Relaxed structures from a DFT study of interstitial H near the interface of pseudomorphic Si0.5Ge0.5 on Si(001)

They can include metastable forms and reference structures, such as a clean host or a free molecule. Learned potentials proposed many of the starting structures, and made any amorphous part.

A periodic cell (Ge120HSi360, net moment 1 μB), relaxed in HSE06:
481
Lattice="12.174 12.174 0 -12.174 12.174 0 0 0 33.1968" pbc="T T T"
Si -0.582 1.819 0.674
Ge -1.828 5.471 0.668
Ge 1.835 6.67 0.716
Si -6.709 7.967 0.686
Si 5.465 7.97 0.687
Ge -3.059 9.164 0.696
Ge 9.117 9.167 0.702
Ge 0.63 10.311 0.695
Si -7.905 11.574 0.727
Si 4.269 11.576 0.724
Ge -4.265 12.772 0.69
Ge 7.91 12.775 0.689
Si -0.582 13.993 0.673
Si -9.129 15.196 0.733
Si 3.045 15.196 0.731
Si -5.501 16.442 0.67
Si 6.674 16.442 0.671
Ge -1.828 17.648 0.666
Ge 1.833 18.841 0.713
Ge 0.629 22.487 0.701
Ge 6.074 6.114 2.05
Ge -1.173 3.628 2.101
Si 2.415 4.816 2.112
Ge -6.099 6.112 2.052
Ge -2.39 7.321 2.125
Si 1.229 8.498 2.121
Si -7.279 9.764 2.093
Si 4.895 9.769 2.092
Si -3.694 10.962 2.121
Si 8.483 10.969 2.124
Ge -12.145 12.199 2.114
Ge 0.031 12.195 2.106
Si -8.52 13.383 2.112
Si 3.655 13.383 2.11
Ge -4.925 14.629 2.107
Ge 7.251 14.63 2.11
Ge -1.175 15.804 2.097
Si 2.414 16.989 2.11
Ge -2.385 19.495 2.13
Si 1.227 20.667 2.119
Ge -3.044 3.044 3.524
Si 0.632 4.257 3.524
Ge 4.231 5.478 3.498
Ge -4.273 6.73 3.528
Si -0.54 7.883 3.511
Ge -9.118 9.145 3.5
Ge 3.058 9.156 3.504
Si -5.49 10.362 3.505
Si 6.684 10.374 3.503
Ge -1.851 11.554 3.5
Ge 10.32 11.561 3.511
Si -10.306 12.794 3.518
Si 1.866 12.792 3.512
Si -6.729 13.965 3.517
Si 5.445 13.967 3.517
Ge -3.046 15.219 3.519
Si 0.628 16.434 3.519
Ge 4.23 17.65 3.498
Ge -4.274 18.909 3.524
Si -0.534 20.057 3.52
Si 0.017 6.07 4.875
Si 3.643 7.311 4.893
Si -4.888 8.566 4.894
Si 7.289 8.577 4.884
Ge -1.179 9.702 4.904
Si -9.71 10.998 4.892
Si 2.469 11.01 4.902
Si -6.093 12.168 4.89
Si 6.083 12.177 4.898
Ge 1.225 14.604 4.942
Ge -7.311 15.794 4.941
Ge 4.862 15.794 4.942
Si 0.028 18.242 4.885
Si 3.648 19.48 4.898
Ge -1.177 21.88 4.91
Ge 1.238 2.433 4.956
Ge -3.675 4.874 4.969
Ge -2.443 13.383 4.98
Ge 9.73 13.39 4.998
Ge -3.676 17.052 4.963
Ge 1.833 6.664 6.295
Ge -6.698 7.901 6.289
Ge 5.475 7.923 6.271
Ge -3.051 9.089 6.321
Ge 0.646 10.426 6.333
Si -7.91 11.583 6.254
Si 4.268 11.605 6.274
Si -4.317 12.782 6.309
Si 7.85 12.794 6.329
Ge -1.776 17.656 6.345
Ge 1.846 18.839 6.312
Ge -3.053 21.267 6.321
Ge 0.65 22.604 6.34
Si -0.589 1.82 6.383
Si 3.054 3.061 6.385
Ge -1.772 5.476 6.351
Si -0.598 13.991 6.372
Si 3.036 15.234 6.366
Si -5.486 16.397 6.351
Si 6.686 16.391 6.355
Si -1.165 3.629 7.736
Si 2.473 4.878 7.743
Ge 1.202 8.525 7.729
Ge -7.322 9.777 7.693
Ge 4.853 9.787 7.696
Ge -3.622 10.988 7.72
Ge 8.557 10.993 7.722
Ge -8.488 13.367 7.731
Ge 3.659 13.395 7.744
Si -4.879 14.584 7.691
Si 7.266 14.59 7.718
Si -1.172 15.805 7.721
Si 2.467 17.029 7.747
Ge -6.07 18.255 7.729
Ge 1.207 20.703 7.737
Si 0.025 0.053 7.798
Si -2.451 7.279 7.758
Si 0.008 12.219 7.784
Ge 6.084 18.224 7.753
Si -2.447 19.458 7.756
Si 4.255 5.529 9.111
Si -4.249 6.69 9.123
Ge -5.472 10.362 9.146
Ge 6.703 10.375 9.149
Si -1.792 11.55 9.14
Si 10.39 11.555 9.142
Si -6.633 13.991 9.106
Si 5.487 14.044 9.147
Ge -3.033 15.188 9.069
Ge 9.136 15.189 9.078
Si -4.245 18.877 9.119
Ge 0.653 4.243 9.174
Ge -0.646 7.906 9.182
Ge -9.136 9.158 9.181
Ge 3.029 9.169 9.174
Si -10.329 12.814 9.175
Si 1.818 12.804 9.16
Ge 0.633 16.417 9.157
Si 4.246 17.618 9.153
Ge -0.645 20.084 9.181
H -8.856 15.302 9.5
Si -7.578 15.744 10.347
Ge -3.655 4.868 10.518
Si -9.771 11.005 10.537
Si 2.394 11.01 10.534
Si 4.833 15.817 10.537
Ge -3.703 17.029 10.501
Si 1.278 2.423 10.608
Si 0.037 6.08 10.566
Ge 3.662 7.294 10.589
Ge -4.864 8.491 10.563
Ge 7.314 8.502 10.564
Si -1.263 9.755 10.553
Ge -6.049 12.225 10.584
Ge 6.103 12.24 10.578
Ge -2.436 13.357 10.55
Ge 9.73 13.354 10.555
Si 1.267 14.595 10.574
Si 0.015 18.248 10.56
Ge 3.65 19.436 10.582
Si -1.258 21.933 10.554
Ge -1.801 5.492 11.95
Ge 0.581 10.367 11.937
Ge -5.575 16.367 11.93
Ge -1.835 17.658 11.945
Ge 0.586 22.544 11.938
Ge -0.579 1.803 11.971
Si 1.824 6.638 11.971
Si -6.69 7.882 11.97
Si 5.494 7.894 11.976
Si -3.054 9.184 11.958
Si 9.124 9.191 11.957
Ge -7.959 11.613 11.953
Ge 4.208 11.607 11.951
Si -4.23 12.79 12.017
Si 7.929 12.794 12.012
Ge -0.57 13.98 11.97
Si 3.053 15.226 11.961
Ge 6.667 16.396 11.956
Si 1.806 18.806 11.968
Si 3.022 3.048 12.052
Ge 1.217 8.486 13.34
Ge -7.289 9.731 13.339
Ge 4.886 9.735 13.345
Ge 1.213 20.658 13.338
Ge -1.219 3.651 13.414
Si 2.426 4.871 13.403
Ge 6.037 6.065 13.4
Ge -2.484 7.343 13.365
Si -3.611 10.978 13.362
Si 8.559 10.984 13.359
Si -0.018 12.154 13.39
Si 12.151 12.154 13.391
Si -8.521 13.421 13.391
Si 3.645 13.437 13.355
Si -4.859 14.593 13.371
Si 7.332 14.598 13.38
Ge -1.224 15.827 13.409
Si 2.43 17.022 13.364
Ge 6.055 18.251 13.414
Ge -2.493 19.517 13.36
Ge 1.826 12.793 14.746
Si 0.624 4.278 14.778
Si 4.211 5.463 14.817
Si -4.269 6.664 14.794
Ge -0.635 7.95 14.806
Ge 3.062 9.078 14.797
Ge -5.44 10.378 14.773
Ge 6.734 10.384 14.774
Si -1.818 11.557 14.762
Si 10.353 11.557 14.763
Ge -10.357 12.783 14.759
Ge -6.686 13.999 14.799
Ge 5.48 14.007 14.779
Si -3.087 15.24 14.774
Si 9.096 15.24 14.784
Si 0.632 16.449 14.761
Si 4.208 17.625 14.797
Si -4.276 18.829 14.783
Ge -0.638 20.121 14.804
Ge 3.061 21.249 14.794
Ge 1.217 2.467 16.202
Si -3.664 4.865 16.171
Ge 0.001 6.074 16.206
Si 3.652 7.258 16.212
Ge -4.86 8.494 16.197
Ge 7.308 8.489 16.189
Si -1.232 9.789 16.194
Ge -9.738 10.943 16.211
Ge 2.441 10.952 16.206
Si -6.088 12.17 16.21
Si 6.082 12.181 16.201
Ge -2.459 13.394 16.159
Ge 9.721 13.393 16.163
Ge 1.215 14.642 16.195
Si -7.311 15.847 16.187
Si 4.86 15.846 16.18
Si -3.666 17.037 16.166
Ge 0.007 18.243 16.195
Si 3.652 19.422 16.2
Si -1.238 21.959 16.192
Si -5.485 16.445 17.544
Si 6.687 16.445 17.541
Si -0.624 1.832 17.583
Si -1.862 5.458 17.569
Si 1.842 6.698 17.593
Si -6.722 7.891 17.571
Si 5.454 7.896 17.578
Si -3.02 9.142 17.576
Si 0.579 10.355 17.577
Si -7.89 11.566 17.584
Si 4.287 11.571 17.582
Si -4.285 12.773 17.576
Si 7.887 12.777 17.571
Si -0.626 14.008 17.577
Si -9.098 15.23 17.581
Si 3.075 15.231 17.576
Si -1.859 17.63 17.56
Si 1.845 18.87 17.587
Si -3.025 21.311 17.572
Si 0.573 22.523 17.579
Si -1.235 3.651 18.938
Si 2.443 4.869 18.943
Si -2.431 7.302 18.923
Si 1.209 8.528 18.93
Si -7.308 9.728 18.929
Si 4.867 9.734 18.931
Si -3.657 10.955 18.934
Si 8.512 10.955 18.928
Si -0.011 12.183 18.932
Si 12.163 12.18 18.934
Si -8.513 13.394 18.932
Si 3.66 13.397 18.93
Si -4.88 14.617 18.915
Si 7.293 14.618 18.913
Si -1.236 15.825 18.934
Si 2.443 17.042 18.94
Si -6.087 18.255 18.93
Si 6.085 18.254 18.928
Si -2.431 19.472 18.918
Si 1.208 20.698 18.928
Si 0.603 4.26 20.285
Si 4.266 5.477 20.299
Si -4.262 6.699 20.282
Si -0.609 7.905 20.29
Si 3.036 9.138 20.287
Si -5.482 10.338 20.289
Si 6.693 10.34 20.29
Si -1.833 11.569 20.292
Si 10.337 11.568 20.289
Si -10.349 12.786 20.283
Si 1.825 12.788 20.282
Si -6.693 14.006 20.291
Si 5.48 14.007 20.29
Si -3.059 15.216 20.29
Si 9.114 15.216 20.29
Si 0.603 16.434 20.283
Si 4.265 17.651 20.298
Si -4.259 18.872 20.282
Si -0.61 20.075 20.288
Si 3.035 21.31 20.287
Si 1.213 2.435 21.644
Si -3.657 4.873 21.645
Si 0.001 6.083 21.649
Si 3.651 7.31 21.645
Si -4.87 8.518 21.65
Si 7.305 8.518 21.648
Si -1.221 9.737 21.643
Si -9.743 10.961 21.645
Si 2.431 10.963 21.645
Si -6.088 12.172 21.642
Si 6.086 12.174 21.642
Si 9.728 13.391 21.648
Si 1.213 14.61 21.643
Si -3.656 17.046 21.645
Si 0 18.256 21.649
Si 3.65 19.482 21.645
Si -1.223 21.909 21.64
Si -2.444 13.393 21.65
Si -7.303 15.826 21.656
Si 4.87 15.827 21.655
Si -0.615 1.826 23.002
Si 3.039 3.044 23.004
Si -1.828 5.477 23.004
Si 1.827 6.697 23.005
Si -6.698 7.914 23.006
Si 5.477 7.914 23.005
Si -3.044 9.128 23.006
Si 9.13 9.128 23.006
Si 0.604 10.349 23.002
Si -7.915 11.568 23.002
Si 4.259 11.569 23.002
Si -4.266 12.779 23.008
Si 7.908 12.78 23.008
Si -0.613 14.001 23.003
Si 3.039 15.219 23.004
Si -5.477 16.437 23.01
Si 6.696 16.438 23.01
Si -1.828 17.65 23.005
Si 1.826 18.87 23.005
Si 0.603 22.522 23
Si -1.219 3.652 24.363
Si 2.434 4.87 24.363
Si -6.089 6.089 24.366
Si 6.085 6.088 24.366
Si -2.435 7.303 24.364
Si 1.215 8.524 24.361
Si -7.306 9.741 24.36
Si 4.869 9.742 24.359
Si -3.654 10.954 24.365
Si 8.52 10.954 24.364
Si -0.005 12.175 24.362
Si 12.168 12.174 24.361
Si -8.524 13.393 24.361
Si 3.65 13.393 24.361
Si -4.87 14.608 24.364
Si 7.304 14.609 24.364
Si -1.219 15.826 24.365
Si 2.434 17.044 24.363
Si -2.434 19.476 24.364
Si 1.214 20.697 24.36
Si -3.043 3.041 25.724
Si 0.607 4.265 25.721
Si 4.26 5.476 25.722
Si -4.26 6.694 25.724
Si -0.61 7.915 25.723
Si -9.133 9.132 25.716
Si 3.042 9.132 25.717
Si -5.481 10.346 25.721
Si 6.693 10.346 25.721
Si -1.829 11.565 25.724
Si 10.345 11.565 25.724
Si -10.352 12.786 25.717
Si 1.823 12.786 25.718
Si -6.698 14 25.719
Si 5.476 14.001 25.719
Si -3.043 15.214 25.724
Si 0.607 16.439 25.722
Si 4.259 17.651 25.722
Si -4.26 18.868 25.724
Si -0.61 20.089 25.724
Si 1.218 2.44 27.078
Si -3.652 4.866 27.082
Si -0.001 6.09 27.083
Si 3.649 7.305 27.075
Si -4.871 8.52 27.08
Si 7.303 8.52 27.08
Si -1.22 9.741 27.083
Si -9.74 10.96 27.072
Si 2.435 10.96 27.073
Si -6.089 12.174 27.076
Si 6.085 12.174 27.076
Si -2.435 13.39 27.085
Si 9.739 13.391 27.085
Si 1.218 14.614 27.078
Si -7.303 15.824 27.08
Si 4.871 15.824 27.08
Si -3.652 17.04 27.083
Si -0.001 18.264 27.084
Si 3.648 19.479 27.075
Si -1.22 21.915 27.083
Si -0.604 1.828 28.439
Si 3.045 3.047 28.438
Si -1.827 5.477 28.441
Si 1.827 6.701 28.44
Si -6.7 7.906 28.432
Si 5.475 7.906 28.432
Si -3.049 9.133 28.442
Si 9.125 9.133 28.442
Si 0.612 10.354 28.434
Si -7.916 11.567 28.433
Si 4.259 11.566 28.433
Si -4.267 12.782 28.438
Si 7.908 12.782 28.438
Si -0.604 14.001 28.439
Si 3.045 15.22 28.437
Si -5.478 16.429 28.442
Si 6.696 16.429 28.441
Si -1.827 17.651 28.442
Si 1.826 18.875 28.441
Si 0.612 22.528 28.434
Si -1.212 3.652 29.8
Si 2.441 4.875 29.797
Si 6.08 6.082 29.795
Si -2.444 7.303 29.797
Si 1.22 8.532 29.794
Si -7.307 9.735 29.782
Si 4.869 9.734 29.783
Si -3.656 10.961 29.8
Si 8.519 10.962 29.8
Si -12.16 12.179 29.797
Si 0.013 12.178 29.797
Si -8.523 13.392 29.794
Si 3.651 13.392 29.794
Si -4.875 14.602 29.805
Si 7.3 14.602 29.804
Si -1.213 15.824 29.799
Si 2.441 17.049 29.796
Si 6.08 18.255 29.795
Si -2.444 19.477 29.797
Si 1.219 20.707 29.795
Si -0.612 7.919 31.141
Si -5.492 10.349 31.147
Si 6.684 10.349 31.148
Si -1.818 11.574 31.144
Si 10.357 11.575 31.145
Si -0.612 20.094 31.142
Si 0.622 4.254 31.154
Si 4.261 5.48 31.168
Si -4.275 6.694 31.155
Si -9.123 9.134 31.154
Si 3.052 9.134 31.153
Si -10.335 12.78 31.168
Si 1.839 12.78 31.167
Si -6.709 14.002 31.164
Si 5.466 14.002 31.163
Si -3.042 15.211 31.154
Si 9.133 15.211 31.153
Si 0.622 16.427 31.152
Si 4.261 17.653 31.168
Si -4.275 18.87 31.156
Si 1.24 2.436 32.529
Si -3.687 4.854 32.5
Si 0.008 6.092 32.481
Si 3.671 7.32 32.518
Si -4.898 8.523 32.505
Si 7.279 8.525 32.508
Si -1.217 9.747 32.49
Si -9.698 10.959 32.525
Si 2.478 10.958 32.522
Si -6.119 12.164 32.51
Si 6.057 12.165 32.51
Si -2.404 13.395 32.514
Si 9.77 13.397 32.513
Si 1.24 14.609 32.528
Si -7.328 15.822 32.535
Si 4.847 15.821 32.535
Si -3.688 17.029 32.5
Si 0.007 18.264 32.478
Si 3.67 19.493 32.517
Si -1.216 21.923 32.493
